Relaxed structures from a DFT study of these cases:
- the reaction O-H* + MoCp2H2 → O-MoH(C5H5)2* + H2 (MoCp2H2 = bis(cyclopentadienyl)dihydridomolybdenum) on amorphous SiO2 with 4.1 OH per nm²
- the reaction O-H* + MoCp2H2 → O-MoH2(C5H5)* + CpH (MoCp2H2 = bis(cyclopentadienyl)dihydridomolybdenum) on amorphous SiO2 with 4.1 OH per nm²
- bis(cyclopentadienyl)dihydridomolybdenum adsorbed on amorphous SiO2 with 4.1 OH per nm²

They can include metastable forms and reference structures, such as a clean host or a free molecule. Learned potentials proposed many of the starting structures, and made any amorphous part.

A slab (C10H22MoO60Si29), relaxed in r2SCAN+rVV10 with the first 34 atoms held:
122
Lattice="12.0481 0 0 -0.1842 12.0409 0 0 0 30" pbc="T T F"
H 6.495 8.504 6
H 1.397 2.37 6.221
H 5.891 4.253 6.189
H 11.44 11.547 6.236
O 0.269 11.59 6.618
O 0.771 2.226 6.933
O 8.161 3.645 7.092
H 10.634 4.226 7.212
Si 6.606 3.958 7.436
Si 6.571 8.685 7.449
Si 0.771 0.764 7.654
O 7.192 10.182 7.744
H 2.94 4.14 7.884
Si 9.444 3.98 8.027
O 5.941 2.668 8.148
O 7.549 7.546 8.092
O 5.076 8.57 8.086
O 2.237 0.405 8.21
O 6.488 5.182 8.481
O 9.145 0.083 8.704
O 11.695 0.874 8.784
O 9.067 5.368 8.81
O 3.884 10.753 8.875
O 9.703 2.679 8.951
Si 7.654 6.183 8.968
Si 7.948 10.878 9
Si 3.326 0.06 9.346
Si 10.2 1.178 9.301
Si 4.285 9.267 9.312
O 8.806 9.659 9.647
O 2.968 8.441 9.835
O 6.863 11.426 10.101
O 5.329 9.28 10.562
O 2.308 11.819 10.685
Si 3.031 4.299 9.331
O 3.042 5.896 9.455
O 4.467 1.162 9.658
Si 5.365 2.507 9.658
O 4.398 3.745 9.995
O 1.825 3.603 10.159
O 7.322 6.417 10.537
Si 2.852 7.018 10.57
O 6.558 2.581 10.757
O 10.369 1.107 10.902
Si 9.189 9.471 11.221
O 1.403 6.774 11.256
O 11.745 3.298 11.534
O 10.654 10.033 11.543
O 4.129 7.034 11.586
O 9.048 3.189 11.735
Si 1.312 3.33 11.674
O 9.006 7.954 11.711
Si 7.107 11.491 11.702
Si 10.466 2.39 11.899
Si 4.966 8.401 11.913
O 8.003 0.845 12.042
Si 7.632 2.416 11.956
Si 7.664 7.073 11.97
Si 2.003 0.289 12.14
O 8.143 10.332 12.107
O 1.957 1.926 12.218
O 0.323 11.81 12.397
O 6.407 7.981 12.498
O 1.707 4.591 12.648
Si 1.174 6.139 12.741
O 5.856 11.351 12.716
O 3.991 9.266 12.862
Si 11.375 10.639 12.859
O 7.945 6.033 13.167
O 2.768 11.633 13.263
O 10.716 1.892 13.403
O 7.075 2.773 13.42
O 11.722 6.156 13.355
O 0.158 9.388 13.457
O 1.951 7.24 13.669
H 5.769 4.706 13.811
O 10.29 11.329 13.886
Si 3.378 10.29 13.957
H 4.39 2.419 14.246
Si 1.147 8.485 14.378
H 8.016 10.404 14.428
Si 5.963 11.307 14.366
Si 10.262 0.802 14.503
C 4.909 4.597 14.452
C 4.209 3.373 14.712
Si 8.296 6.39 14.737
O 9.727 7.176 14.742
O 7.153 10.304 14.849
O 6.246 0.762 14.919
O 8.752 1.216 14.92
Si 7.302 1.988 14.853
Si 11.22 6.575 14.873
O 2.29 9.511 14.881
O 4.582 10.708 14.937
C 4.339 5.602 15.238
H 7.106 8.27 15.161
H 4.701 6.616 15.316
O 7.158 7.333 15.4
O 0.183 7.736 15.446
C 3.159 3.653 15.648
O 8.533 5.057 15.6
H 7.879 4.289 15.738
O 11.238 0.842 15.795
O 11.262 5.303 15.87
H 2.403 2.964 15.985
O 7.041 3.07 15.981
H 10.365 4.937 15.984
C 3.261 5.028 15.976
H 11.199 1.623 16.349
Mo 5.153 3.881 16.697
H 2.614 5.555 16.659
H 4.847 2.25 16.831
H 6.828 6.113 17.907
C 6.226 5.273 18.217
H 4.161 6.122 18.317
H 7.694 3.63 18.384
C 4.803 5.262 18.407
C 6.683 3.976 18.521
C 4.397 3.942 18.794
C 5.588 3.149 18.855
H 5.64 2.106 19.116
H 3.405 3.62 19.069

A slab (H12O60Si29), relaxed in r2SCAN+rVV10 with the first 34 atoms held:
101
Lattice="12.0481 0 0 -0.1842 12.0409 0 0 0 30" pbc="T T F"
H 6.495 8.504 6
H 1.397 2.37 6.221
H 5.891 4.253 6.189
H 11.44 11.547 6.236
O 0.269 11.59 6.618
O 0.771 2.226 6.933
O 8.161 3.645 7.092
H 10.634 4.226 7.212
Si 6.606 3.958 7.436
Si 6.571 8.685 7.449
Si 0.771 0.764 7.654
O 7.192 10.182 7.744
H 2.94 4.14 7.884
Si 9.444 3.98 8.027
O 5.941 2.668 8.148
O 7.549 7.546 8.092
O 5.076 8.57 8.086
O 2.237 0.405 8.21
O 6.488 5.182 8.481
O 9.145 0.083 8.704
O 11.695 0.874 8.784
O 9.067 5.368 8.81
O 3.884 10.753 8.875
O 9.703 2.679 8.951
Si 7.654 6.183 8.968
Si 7.948 10.878 9
Si 3.326 0.06 9.346
Si 10.2 1.178 9.301
Si 4.285 9.267 9.312
O 8.806 9.659 9.647
O 2.968 8.441 9.835
O 6.863 11.426 10.101
O 5.329 9.28 10.562
O 2.308 11.819 10.685
Si 3.015 4.297 9.329
O 3.014 5.893 9.455
O 4.472 1.164 9.66
Si 5.362 2.516 9.667
O 4.387 3.75 9.988
O 1.812 3.587 10.153
O 7.315 6.423 10.531
Si 2.849 7.019 10.572
O 6.524 2.616 10.814
O 10.338 1.092 10.903
Si 9.199 9.467 11.214
O 1.407 6.78 11.274
O 11.732 3.272 11.537
O 10.682 9.996 11.502
O 4.137 7.025 11.572
Si 1.301 3.312 11.669
O 8.997 7.956 11.712
Si 7.106 11.483 11.703
O 9.039 3.181 11.761
Si 10.453 2.368 11.905
Si 4.961 8.397 11.91
Si 7.612 2.437 12.002
Si 7.654 7.076 11.964
Si 2.006 0.279 12.142
O 7.946 0.858 12.072
O 8.182 10.361 12.104
O 1.948 1.913 12.219
O 0.327 11.788 12.373
O 6.408 7.995 12.494
O 1.691 4.572 12.64
Si 1.17 6.122 12.747
O 5.859 11.298 12.716
Si 11.425 10.573 12.816
O 3.969 9.253 12.85
O 7.935 6.023 13.146
O 11.71 6.154 13.338
O 2.76 11.615 13.268
O 10.708 1.84 13.4
O 0.228 9.323 13.37
O 7.15 2.773 13.528
O 1.965 7.178 13.707
O 10.351 11.229 13.872
Si 3.357 10.265 13.957
Si 1.161 8.443 14.375
H 7.995 10.302 14.414
Si 5.953 11.23 14.361
Si 10.337 0.698 14.476
Si 8.265 6.388 14.714
O 9.7 7.158 14.729
Si 7.393 1.824 14.831
O 7.135 10.226 14.847
O 6.26 0.689 14.931
O 8.798 1.014 14.89
Si 11.199 6.57 14.855
O 2.277 9.489 14.887
O 4.567 10.671 14.937
H 7.007 8.214 15.178
O 7.112 7.278 15.395
O 0.143 7.747 15.422
O 8.526 5.04 15.564
O 11.322 0.774 15.753
H 7.851 4.386 15.809
O 11.257 5.292 15.84
H 10.371 4.927 15.997
O 7.215 2.828 16.102
H 11.484 1.629 16.157
H 6.974 2.451 16.95

A slab (C5H18MoO60Si29), relaxed in r2SCAN+rVV10 with the first 34 atoms held:
113
Lattice="12.0481 0 0 -0.1842 12.0409 0 0 0 30" pbc="T T F"
H 6.495 8.504 6
H 1.397 2.37 6.221
H 5.891 4.253 6.189
H 11.44 11.547 6.236
O 0.269 11.59 6.618
O 0.771 2.226 6.933
O 8.161 3.645 7.092
H 10.634 4.226 7.212
Si 6.606 3.958 7.436
Si 6.571 8.685 7.449
Si 0.771 0.764 7.654
O 7.192 10.182 7.744
H 2.94 4.14 7.884
Si 9.444 3.98 8.027
O 5.941 2.668 8.148
O 7.549 7.546 8.092
O 5.076 8.57 8.086
O 2.237 0.405 8.21
O 6.488 5.182 8.481
O 9.145 0.083 8.704
O 11.695 0.874 8.784
O 9.067 5.368 8.81
O 3.884 10.753 8.875
O 9.703 2.679 8.951
Si 7.654 6.183 8.968
Si 7.948 10.878 9
Si 3.326 0.06 9.346
Si 10.2 1.178 9.301
Si 4.285 9.267 9.312
O 8.806 9.659 9.647
O 2.968 8.441 9.835
O 6.863 11.426 10.101
O 5.329 9.28 10.562
O 2.308 11.819 10.685
Si 3.021 4.299 9.33
O 3.024 5.894 9.459
O 4.47 1.164 9.66
Si 5.363 2.513 9.665
O 4.389 3.748 9.991
O 1.815 3.595 10.153
O 7.314 6.424 10.531
Si 2.85 7.02 10.574
O 6.531 2.604 10.8
O 10.348 1.097 10.902
Si 9.192 9.468 11.218
O 1.405 6.781 11.272
O 11.736 3.283 11.532
O 10.668 10.009 11.518
O 4.132 7.031 11.582
O 9.043 3.184 11.741
Si 1.302 3.32 11.667
O 8.999 7.954 11.713
Si 7.104 11.487 11.703
Si 10.456 2.377 11.9
Si 4.966 8.4 11.914
Si 7.621 2.434 11.987
Si 7.658 7.07 11.967
Si 1.998 0.283 12.138
O 7.962 0.855 12.068
O 8.165 10.35 12.106
O 1.953 1.92 12.213
O 0.318 11.801 12.375
O 6.409 7.987 12.497
O 1.701 4.579 12.642
Si 1.167 6.127 12.747
O 5.85 11.315 12.709
Si 11.403 10.599 12.831
O 3.981 9.261 12.859
O 7.941 6.007 13.138
O 11.71 6.151 13.342
O 2.753 11.624 13.267
O 10.71 1.864 13.398
O 0.207 9.35 13.395
O 7.141 2.786 13.495
O 1.957 7.194 13.703
O 10.329 11.27 13.878
Si 3.357 10.275 13.956
H 3.701 2.55 14.177
Si 1.149 8.457 14.378
H 7.983 10.32 14.415
Si 5.948 11.263 14.357
Si 10.332 0.741 14.493
Si 8.269 6.337 14.716
O 9.695 7.128 14.74
Si 7.391 1.887 14.845
O 7.123 10.257 14.848
O 6.254 0.732 14.9
O 8.805 1.098 14.926
Si 11.201 6.56 14.865
O 2.278 9.496 14.884
O 4.555 10.713 14.937
C 3.53 2.804 15.212
H 3.652 5.053 15.246
H 6.999 8.146 15.201
O 7.102 7.207 15.401
O 0.14 7.746 15.424
O 8.546 4.974 15.534
O 11.341 0.797 15.75
C 3.483 4.126 15.772
H 7.862 4.345 15.834
O 11.284 5.284 15.85
H 10.407 4.899 16.011
O 7.07 2.849 16.102
H 3.264 0.806 16.221
H 11.48 1.633 16.2
C 3.267 1.883 16.288
Mo 5.183 2.964 16.587
C 3.142 4.004 17.153
C 3.005 2.645 17.462
H 5.346 4.369 17.466
H 3.057 4.822 17.848
H 5.129 2.127 18.029
H 2.805 2.238 18.44

A slab (C5H18MoO60Si29), relaxed in r2SCAN+rVV10 with the first 34 atoms held:
113
Lattice="12.0481 0 0 -0.1842 12.0409 0 0 0 30" pbc="T T F"
H 6.495 8.504 6
H 1.397 2.37 6.221
H 5.891 4.253 6.189
H 11.44 11.547 6.236
O 0.269 11.59 6.618
O 0.771 2.226 6.933
O 8.161 3.645 7.092
H 10.634 4.226 7.212
Si 6.606 3.958 7.436
Si 6.571 8.685 7.449
Si 0.771 0.764 7.654
O 7.192 10.182 7.744
H 2.94 4.14 7.884
Si 9.444 3.98 8.027
O 5.941 2.668 8.148
O 7.549 7.546 8.092
O 5.076 8.57 8.086
O 2.237 0.405 8.21
O 6.488 5.182 8.481
O 9.145 0.083 8.704
O 11.695 0.874 8.784
O 9.067 5.368 8.81
O 3.884 10.753 8.875
O 9.703 2.679 8.951
Si 7.654 6.183 8.968
Si 7.948 10.878 9
Si 3.326 0.06 9.346
Si 10.2 1.178 9.301
Si 4.285 9.267 9.312
O 8.806 9.659 9.647
O 2.968 8.441 9.835
O 6.863 11.426 10.101
O 5.329 9.28 10.562
O 2.308 11.819 10.685
Si 3.021 4.299 9.329
O 3.024 5.894 9.46
O 4.47 1.164 9.66
Si 5.363 2.513 9.665
O 4.389 3.747 9.991
O 1.814 3.594 10.152
O 7.314 6.424 10.53
Si 2.849 7.021 10.575
O 6.531 2.604 10.8
O 10.348 1.096 10.902
Si 9.192 9.468 11.218
O 1.405 6.782 11.272
O 11.735 3.283 11.531
O 10.667 10.01 11.519
O 4.132 7.032 11.582
O 9.042 3.184 11.74
Si 1.302 3.32 11.667
O 8.999 7.954 11.713
Si 7.104 11.487 11.703
Si 10.456 2.377 11.9
Si 4.966 8.4 11.914
Si 7.62 2.434 11.988
Si 7.658 7.07 11.967
Si 1.998 0.283 12.138
O 7.962 0.855 12.069
O 8.165 10.35 12.106
O 1.952 1.92 12.212
O 0.318 11.801 12.374
O 6.409 7.987 12.497
O 1.7 4.579 12.64
Si 1.167 6.127 12.747
O 5.85 11.315 12.709
Si 11.403 10.6 12.832
O 3.981 9.261 12.859
O 7.942 6.007 13.137
O 11.709 6.152 13.342
O 2.753 11.624 13.266
O 10.709 1.864 13.398
O 0.207 9.35 13.396
O 7.142 2.786 13.496
O 1.957 7.194 13.703
O 10.329 11.271 13.878
Si 3.358 10.275 13.956
H 3.741 2.575 14.129
Si 1.149 8.457 14.378
H 7.983 10.318 14.415
Si 5.949 11.262 14.356
Si 10.333 0.742 14.493
Si 8.27 6.335 14.715
O 9.695 7.127 14.74
Si 7.392 1.887 14.846
O 7.123 10.257 14.848
O 6.256 0.731 14.899
O 8.807 1.099 14.929
Si 11.201 6.56 14.865
O 2.278 9.496 14.884
O 4.556 10.714 14.937
C 3.552 2.838 15.159
H 3.704 5.087 15.183
H 6.998 8.142 15.202
O 7.102 7.203 15.403
O 0.14 7.746 15.424
O 8.549 4.971 15.531
O 11.343 0.798 15.749
C 3.511 4.165 15.711
H 7.864 4.343 15.834
O 11.285 5.285 15.851
H 10.408 4.898 16.009
O 7.07 2.848 16.104
H 3.239 0.851 16.174
H 11.484 1.635 16.197
C 3.256 1.928 16.235
Mo 5.178 2.989 16.566
C 3.138 4.056 17.085
C 2.978 2.701 17.399
H 5.338 4.395 17.442
H 3.047 4.879 17.774
H 5.089 2.151 18.005
H 2.752 2.302 18.374

A slab (H12O60Si29), relaxed in r2SCAN+rVV10 with the first 34 atoms held:
101
Lattice="12.0481 0 0 -0.1842 12.0409 0 0 0 30" pbc="T T F"
H 6.495 8.504 6
H 1.397 2.37 6.221
H 5.891 4.253 6.189
H 11.44 11.547 6.236
O 0.269 11.59 6.618
O 0.771 2.226 6.933
O 8.161 3.645 7.092
H 10.634 4.226 7.212
Si 6.606 3.958 7.436
Si 6.571 8.685 7.449
Si 0.771 0.764 7.654
O 7.192 10.182 7.744
H 2.94 4.14 7.884
Si 9.444 3.98 8.027
O 5.941 2.668 8.148
O 7.549 7.546 8.092
O 5.076 8.57 8.086
O 2.237 0.405 8.21
O 6.488 5.182 8.481
O 9.145 0.083 8.704
O 11.695 0.874 8.784
O 9.067 5.368 8.81
O 3.884 10.753 8.875
O 9.703 2.679 8.951
Si 7.654 6.183 8.968
Si 7.948 10.878 9
Si 3.326 0.06 9.346
Si 10.2 1.178 9.301
Si 4.285 9.267 9.312
O 8.806 9.659 9.647
O 2.968 8.441 9.835
O 6.863 11.426 10.101
O 5.329 9.28 10.562
O 2.308 11.819 10.685
Si 3.009 4.296 9.331
O 3.007 5.892 9.458
O 4.472 1.164 9.662
Si 5.362 2.518 9.668
O 4.382 3.748 9.987
O 1.805 3.589 10.157
O 7.316 6.427 10.531
Si 2.849 7.019 10.574
O 6.526 2.626 10.812
O 10.333 1.086 10.903
Si 9.201 9.47 11.213
O 1.41 6.787 11.283
O 10.685 10.002 11.49
O 11.732 3.253 11.556
O 4.141 7.024 11.57
Si 1.3 3.312 11.675
O 8.999 7.961 11.714
Si 7.104 11.481 11.703
O 9.043 3.17 11.783
Si 10.453 2.348 11.923
Si 4.962 8.396 11.909
Si 7.606 2.439 12.007
Si 7.656 7.078 11.965
Si 2.014 0.285 12.14
O 7.934 0.859 12.071
O 8.19 10.368 12.106
O 1.962 1.918 12.222
O 0.332 11.799 12.372
O 6.409 7.999 12.494
O 1.687 4.574 12.643
O 5.858 11.285 12.715
Si 1.17 6.124 12.754
O 3.961 9.251 12.844
Si 11.438 10.572 12.799
O 7.938 6.024 13.143
O 11.709 6.17 13.341
O 0.259 9.324 13.331
O 2.762 11.62 13.271
O 10.711 1.802 13.411
O 7.132 2.772 13.53
O 1.971 7.174 13.718
O 10.388 11.213 13.886
Si 3.359 10.264 13.953
Si 1.166 8.448 14.363
H 7.99 10.3 14.415
Si 5.95 11.229 14.361
Si 10.313 0.678 14.497
Si 8.269 6.384 14.714
O 9.697 7.17 14.726
Si 7.381 1.814 14.826
O 6.234 0.693 14.922
O 8.764 0.968 14.863
Si 11.198 6.591 14.86
O 2.272 9.502 14.886
O 7.133 10.229 14.853
O 4.566 10.661 14.937
H 7.008 8.206 15.182
O 7.11 7.269 15.393
O 0.131 7.786 15.411
O 8.545 5.038 15.555
H 7.883 4.36 15.773
O 11.123 0.867 15.878
O 11.299 5.337 15.863
H 12.018 0.539 15.967
H 10.451 4.892 16.004
O 7.238 2.819 16.099
H 7.324 2.454 16.982

A slab (C5H18MoO60Si29), relaxed in r2SCAN+rVV10 with the first 34 atoms held:
113
Lattice="12.0481 0 0 -0.1842 12.0409 0 0 0 30" pbc="T T F"
H 6.495 8.504 6
H 1.397 2.37 6.221
H 5.891 4.253 6.189
H 11.44 11.547 6.236
O 0.269 11.59 6.618
O 0.771 2.226 6.933
O 8.161 3.645 7.092
H 10.634 4.226 7.212
Si 6.606 3.958 7.436
Si 6.571 8.685 7.449
Si 0.771 0.764 7.654
O 7.192 10.182 7.744
H 2.94 4.14 7.884
Si 9.444 3.98 8.027
O 5.941 2.668 8.148
O 7.549 7.546 8.092
O 5.076 8.57 8.086
O 2.237 0.405 8.21
O 6.488 5.182 8.481
O 9.145 0.083 8.704
O 11.695 0.874 8.784
O 9.067 5.368 8.81
O 3.884 10.753 8.875
O 9.703 2.679 8.951
Si 7.654 6.183 8.968
Si 7.948 10.878 9
Si 3.326 0.06 9.346
Si 10.2 1.178 9.301
Si 4.285 9.267 9.312
O 8.806 9.659 9.647
O 2.968 8.441 9.835
O 6.863 11.426 10.101
O 5.329 9.28 10.562
O 2.308 11.819 10.685
Si 3.017 4.297 9.33
O 3.017 5.892 9.461
O 4.47 1.164 9.659
Si 5.362 2.513 9.665
O 4.387 3.747 9.992
O 1.811 3.586 10.147
O 7.315 6.423 10.532
Si 2.845 7.02 10.573
O 6.524 2.604 10.808
O 10.338 1.09 10.903
Si 9.196 9.469 11.217
O 1.398 6.789 11.267
O 11.729 3.27 11.527
O 10.671 10.012 11.519
O 4.131 7.028 11.579
O 9.036 3.18 11.743
Si 1.295 3.318 11.663
O 8.997 7.957 11.713
Si 7.103 11.483 11.702
Si 10.449 2.37 11.902
Si 4.959 8.401 11.911
Si 7.614 2.432 11.996
Si 7.656 7.074 11.967
Si 2.002 0.285 12.14
O 7.95 0.853 12.081
O 8.171 10.353 12.105
O 1.953 1.922 12.215
O 0.32 11.805 12.379
O 6.402 7.984 12.497
O 1.681 4.585 12.624
Si 1.163 6.134 12.743
O 5.847 11.29 12.7
Si 11.402 10.606 12.834
O 3.967 9.258 12.851
O 7.939 6.018 13.146
O 11.708 6.16 13.345
O 2.758 11.627 13.268
O 10.697 1.861 13.402
O 0.201 9.359 13.404
O 7.14 2.789 13.505
H 4.215 2.996 13.621
O 1.954 7.207 13.691
O 10.325 11.278 13.878
Si 3.36 10.275 13.957
H 4.899 5.594 14.097
Si 5.956 11.245 14.348
Si 1.151 8.464 14.377
H 7.999 10.32 14.398
Si 10.318 0.744 14.503
C 3.95 3.584 14.488
C 4.303 4.956 14.732
Si 8.279 6.369 14.718
O 9.706 7.152 14.736
O 7.143 10.249 14.838
O 6.259 0.714 14.878
Si 7.373 1.881 14.859
Si 11.208 6.572 14.869
O 2.28 9.499 14.886
O 4.571 10.686 14.932
O 8.801 1.115 14.954
H 7.051 8.205 15.206
O 7.116 7.257 15.389
O 0.151 7.751 15.431
O 8.567 5.007 15.539
C 3.153 3.147 15.603
H 2.743 2.158 15.746
O 11.325 0.795 15.762
H 7.873 4.399 15.849
O 11.284 5.299 15.859
H 10.405 4.914 16.008
C 3.674 5.353 15.952
O 7.038 2.848 16.11
Mo 5.251 3.616 16.194
H 11.319 1.571 16.326
H 3.772 6.322 16.415
C 2.972 4.259 16.473
H 5.732 5.093 16.783
H 2.438 4.243 17.409
H 4.623 3.309 17.71

A slab (C5H18MoO60Si29), relaxed in r2SCAN+rVV10 with the first 34 atoms held:
113
Lattice="12.0481 0 0 -0.1842 12.0409 0 0 0 30" pbc="T T F"
H 6.495 8.504 6
H 1.397 2.37 6.221
H 5.891 4.253 6.189
H 11.44 11.547 6.236
O 0.269 11.59 6.618
O 0.771 2.226 6.933
O 8.161 3.645 7.092
H 10.634 4.226 7.212
Si 6.606 3.958 7.436
Si 6.571 8.685 7.449
Si 0.771 0.764 7.654
O 7.192 10.182 7.744
H 2.94 4.14 7.884
Si 9.444 3.98 8.027
O 5.941 2.668 8.148
O 7.549 7.546 8.092
O 5.076 8.57 8.086
O 2.237 0.405 8.21
O 6.488 5.182 8.481
O 9.145 0.083 8.704
O 11.695 0.874 8.784
O 9.067 5.368 8.81
O 3.884 10.753 8.875
O 9.703 2.679 8.951
Si 7.654 6.183 8.968
Si 7.948 10.878 9
Si 3.326 0.06 9.346
Si 10.2 1.178 9.301
Si 4.285 9.267 9.312
O 8.806 9.659 9.647
O 2.968 8.441 9.835
O 6.863 11.426 10.101
O 5.329 9.28 10.562
O 2.308 11.819 10.685
Si 3.02 4.299 9.33
O 3.023 5.894 9.461
O 4.47 1.164 9.66
Si 5.363 2.513 9.665
O 4.389 3.747 9.991
O 1.814 3.595 10.153
O 7.314 6.425 10.53
Si 2.849 7.021 10.575
O 6.531 2.605 10.8
O 10.347 1.096 10.902
Si 9.192 9.468 11.218
O 1.406 6.782 11.274
O 11.735 3.282 11.532
O 10.668 10.01 11.518
O 4.132 7.032 11.582
O 9.043 3.184 11.74
Si 1.301 3.321 11.667
O 8.999 7.955 11.713
Si 7.104 11.487 11.703
Si 10.456 2.376 11.9
Si 4.966 8.4 11.914
Si 7.62 2.434 11.988
Si 7.658 7.07 11.966
Si 1.998 0.284 12.137
O 7.961 0.856 12.069
O 8.165 10.351 12.106
O 1.953 1.92 12.213
O 0.317 11.802 12.374
O 6.409 7.987 12.498
O 1.699 4.579 12.642
Si 1.166 6.128 12.749
O 5.85 11.314 12.708
Si 11.404 10.6 12.83
O 3.981 9.261 12.86
O 7.941 6.006 13.136
O 11.708 6.153 13.343
O 2.752 11.624 13.266
O 10.709 1.863 13.398
O 0.209 9.351 13.392
O 7.143 2.787 13.496
O 1.956 7.193 13.706
O 10.33 11.27 13.878
Si 3.357 10.275 13.956
H 3.728 2.59 14.15
Si 1.148 8.458 14.378
H 7.981 10.316 14.414
Si 5.948 11.263 14.356
Si 10.332 0.74 14.494
Si 8.269 6.331 14.714
O 9.693 7.126 14.741
Si 7.392 1.887 14.845
O 7.122 10.257 14.849
O 6.255 0.732 14.898
O 8.806 1.099 14.929
Si 11.2 6.562 14.865
O 2.278 9.497 14.885
O 4.555 10.714 14.937
C 3.544 2.84 15.184
H 3.694 5.089 15.236
H 6.992 8.132 15.205
O 7.099 7.194 15.405
O 0.137 7.75 15.423
O 8.551 4.965 15.527
O 11.342 0.795 15.75
C 3.505 4.16 15.753
H 7.866 4.339 15.832
O 11.285 5.289 15.853
H 10.41 4.897 16.007
O 7.069 2.848 16.103
H 3.243 0.84 16.177
H 11.47 1.627 16.209
C 3.257 1.917 16.251
Mo 5.179 2.974 16.581
C 3.141 4.034 17.128
C 2.986 2.674 17.426
H 5.344 4.374 17.466
H 3.055 4.848 17.828
H 5.098 2.12 18.011
H 2.767 2.263 18.398

A slab (C10H24MoO60Si29), relaxed in r2SCAN+rVV10 with the first 34 atoms held:
124
Lattice="12.0481 0 0 -0.1842 12.0409 0 0 0 30" pbc="T T F"
H 6.495 8.504 6
H 1.397 2.37 6.221
H 5.891 4.253 6.189
H 11.44 11.547 6.236
O 0.269 11.59 6.618
O 0.771 2.226 6.933
O 8.161 3.645 7.092
H 10.634 4.226 7.212
Si 6.606 3.958 7.436
Si 6.571 8.685 7.449
Si 0.771 0.764 7.654
O 7.192 10.182 7.744
H 2.94 4.14 7.884
Si 9.444 3.98 8.027
O 5.941 2.668 8.148
O 7.549 7.546 8.092
O 5.076 8.57 8.086
O 2.237 0.405 8.21
O 6.488 5.182 8.481
O 9.145 0.083 8.704
O 11.695 0.874 8.784
O 9.067 5.368 8.81
O 3.884 10.753 8.875
O 9.703 2.679 8.951
Si 7.654 6.183 8.968
Si 7.948 10.878 9
Si 3.326 0.06 9.346
Si 10.2 1.178 9.301
Si 4.285 9.267 9.312
O 8.806 9.659 9.647
O 2.968 8.441 9.835
O 6.863 11.426 10.101
O 5.329 9.28 10.562
O 2.308 11.819 10.685
Si 3.014 4.296 9.326
O 3.019 5.891 9.458
O 4.472 1.163 9.663
Si 5.364 2.516 9.667
O 4.378 3.743 9.991
O 1.797 3.586 10.133
O 7.331 6.418 10.54
Si 2.847 7.019 10.572
O 6.537 2.632 10.794
O 10.359 1.104 10.904
Si 9.197 9.478 11.215
O 1.403 6.77 11.271
O 10.682 10.014 11.488
O 11.74 3.279 11.575
O 4.13 7.031 11.58
Si 1.31 3.319 11.656
O 9.006 7.965 11.719
Si 7.109 11.496 11.705
O 9.05 3.184 11.788
Si 10.46 2.364 11.927
Si 4.966 8.399 11.911
O 7.968 0.87 12.023
Si 7.611 2.442 11.997
Si 7.667 7.079 11.971
Si 2.015 0.288 12.138
O 8.175 10.363 12.103
O 1.964 1.922 12.206
O 0.338 11.801 12.389
O 6.409 7.984 12.494
O 1.74 4.575 12.616
O 5.87 11.342 12.734
Si 1.211 6.118 12.756
Si 11.414 10.593 12.805
O 3.987 9.266 12.854
O 7.967 6.048 13.174
O 2.782 11.64 13.26
O 10.726 1.825 13.422
O 11.77 6.107 13.401
O 0.212 9.338 13.367
O 7.094 2.773 13.496
O 1.987 7.237 13.662
O 10.341 11.237 13.858
Si 3.383 10.292 13.951
Si 1.177 8.483 14.351
Si 5.952 11.298 14.387
Si 10.258 0.696 14.484
H 3.404 2.362 14.453
H 8.026 10.459 14.547
Si 8.316 6.44 14.728
O 8.698 0.959 14.779
H 0.794 2.971 14.8
O 9.776 7.155 14.75
Si 7.347 1.877 14.854
Si 11.273 6.585 14.898
O 2.286 9.529 14.873
O 7.136 10.296 14.88
O 4.577 10.686 14.944
O 6.184 0.759 14.953
H 7.093 8.307 15.16
H 5.355 4.925 15.264
C 2.879 2.407 15.393
H 2.021 5.011 15.375
H 3.583 6.914 15.353
O 7.193 7.372 15.392
O 0.206 7.779 15.437
C 1.493 2.692 15.573
O 8.449 5.068 15.605
O 11.019 0.841 15.894
H 11.977 0.925 15.925
O 11.227 5.349 15.946
H 7.597 3.712 16.044
H 9.341 4.938 15.973
C 4.792 5.23 16.132
O 7.245 2.802 16.152
C 3.863 6.292 16.186
H 0.04 5.096 16.348
C 3.415 2.116 16.69
Mo 2.78 4.266 16.686
H 4.434 1.825 16.886
C 1.185 2.584 16.958
H 0.217 2.757 17.401
C 4.859 4.651 17.439
H 1.402 4.915 17.439
C 3.334 6.364 17.498
C 2.366 2.233 17.658
H 5.507 3.838 17.723
H 2.587 7.064 17.834
C 3.948 5.349 18.293
H 2.442 2.06 18.719
H 3.799 5.19 19.348
